Relaxed structures: P63/mmc Mg(0001) on P6/mmm TaB2(0001)

1 cell of Mg(0001) on 1 of TaB2(0001), with [2-1-10] along [11-20]; the film is strained by −1.9% and −1.9% in the plane and +1.0% along its normal. The learned potential PET-MAD placed the film on the substrate, for up to three pairs of terminations. DFT then relaxed up to 6 Å on each side of the interface, with the rest of the substrate held and the rest of the film rigid, and the same atoms of each slab alone.

The interface (B8Mg5Ta4), relaxed in r2SCAN+rVV10:
17
Lattice="3.082 0 0 -1.541 2.6691 0 0 0 38.4" pbc="T T F"
B 1.542 0.887 7.074
B 0.002 1.778 7.075
Ta 1.541 2.667 8.703
B 1.54 0.89 10.339
B 0 1.779 10.339
Ta 0 0 11.98
B 1.541 0.89 13.636
B 0 1.779 13.636
Ta 0 0 15.285
B 1.545 0.887 16.948
B -0.002 1.781 16.94
Ta -1.539 2.668 18.474
Mg 0.001 1.78 20.91
Mg 3.08 0.002 23.494
Mg -0.004 1.783 26.069
Mg 3.08 0.002 28.687
Mg -0.003 1.783 31.327

The strained slab of P63/mmc Mg(0001) alone (Mg5), relaxed in r2SCAN+rVV10:
5
Lattice="3.082 0 0 -1.541 2.6691 0 0 0 24" pbc="T T F"
Mg 0 1.779 6.747
Mg -0.001 0.005 9.386
Mg 0.003 1.78 11.995
Mg -1.537 2.668 14.613
Mg 0.003 1.78 17.253

The interface (B8Mg5Ta4), relaxed in r2SCAN+rVV10:
17
Lattice="3.082 0 0 -1.541 2.6691 0 0 0 38.4" pbc="T T F"
Ta 1.539 2.668 7.403
B 1.54 0.89 8.956
B -0.002 1.778 8.956
Ta 1.541 2.668 10.621
B 1.541 0.89 12.278
B 0 1.779 12.278
Ta 0 0 13.933
B 1.547 0.886 15.582
B 0.005 1.777 15.579
Ta -1.531 2.663 17.2
B 1.548 0.886 18.921
B 0.007 1.776 18.902
Mg 3.076 0.005 20.693
Mg 1.488 0.927 23.275
Mg 2.993 0.062 25.831
Mg 1.454 0.95 28.45
Mg 2.993 0.062 31.09
